Tetragonal Pt3PdFe4 from first principles

Pt3PdFe4 was modelled from Pt3PdNi4 (P4mm; itself a constructed crystal) by replacing Ni by Fe.

Structure relaxed by PBEsol in the program VASP. Also run on that structure: the hybrid HSE06 (our DFT code).

Computing times, on virtual CPUs of a shared AMD EPYC server
Method | k-points | One run
PBEsol (VASP) | 15×15×3 | not given
HLE17 (VASP) | 15×15×3 | not given
r2SCAN (our DFT code) | 15×15×3 | 2.2 min on 1 CPU
HSE06 (our DFT code) | 12×12×3 | 1.9 min on 16 CPUs
PBEsol+DMFT (w2dynamics) | 14×14×2 | not given
One run is the wall time to compute the 8-atom cell from scratch, at fixed geometry with those k-points, plus any analysis of its bands, orbitals and charges, which differs between methods. DMFT's k-points and times are for primitive cells, which can have fewer atoms, and one run covers its bands and all the iterations of its loop.

The anisotropy is the energy with the spins across an axis, as a mean over such directions, less that with them along it. Here that axis is the crystal's main axis of symmetry. It is the spin-orbit part alone, with no dipolar or shape energy, for a perfectly ordered crystal at 0 K, from the magnetic force theorem on a finer k-mesh than the one listed (in the first method, 24×24×5). In tests on 17 metals, PBEsol gave the measured sign for 16, but came within a factor of two for only 10. HSE06 tends to make a metal's bands too wide and its moments too large, so a GGA is often nearer to measurement. Bulk Pt3PdFe4 was computed with parallel spins. At its relaxed geometry under PBEsol, one antiparallel start ends about 95 meV per magnetic atom higher, and no other order was tried.

The crystal is tetragonal (P4mm). Its primitive cell in POSCAR format:
Pt3PdFe4
1.0
2.6892 0 0
0 2.6892 0
0 0 14.766
Fe Pd Pt
4 1 3
Direct
0 0 0.9979
0 0 0.2489
0 0 0.4995
0.5 0.5 0.6141
0 0 0.7349
0.5 0.5 0.1238
0.5 0.5 0.3757
0.5 0.5 0.876

Formation energy (eV/atom): PBEsol gives −0.128
Spin moment per atom (μB): PBEsol gives 1.59, HSE06 gives 1.82
Volume per atom (Å³): PBEsol gives 13.35
Magnetocrystalline anisotropy (positive for an easy axis), in meV/atom: PBEsol gives 0.981

It has no band gap in PBEsol, and the states at the Fermi level are mainly Fe d. It has none in HSE06 either. r2SCAN in our DFT code disagrees on the magnetocrystalline anisotropy (positive for an easy axis), giving 0.278 meV/atom. The force field EAM has no result, as it relaxes the crystal to another structure. Dynamical mean-field theory (PBEsol+DMFT in w2dynamics; U = 6.6 eV and J = 0.82 eV on Fe d; U = 5.1 eV and J = 0.7 eV on Pd d) describes the paramagnet at 600 K. Such results depend on U and J. The paramagnet is a bad metal, in which d electrons of Fe scatter too strongly to form quasiparticles, so it has no mass enhancement. It has unscreened d moments of up to 2.6 μB.

At 0 K, the machine-learned potential PET-OMat-S finds no imaginary vibration at the zone centre.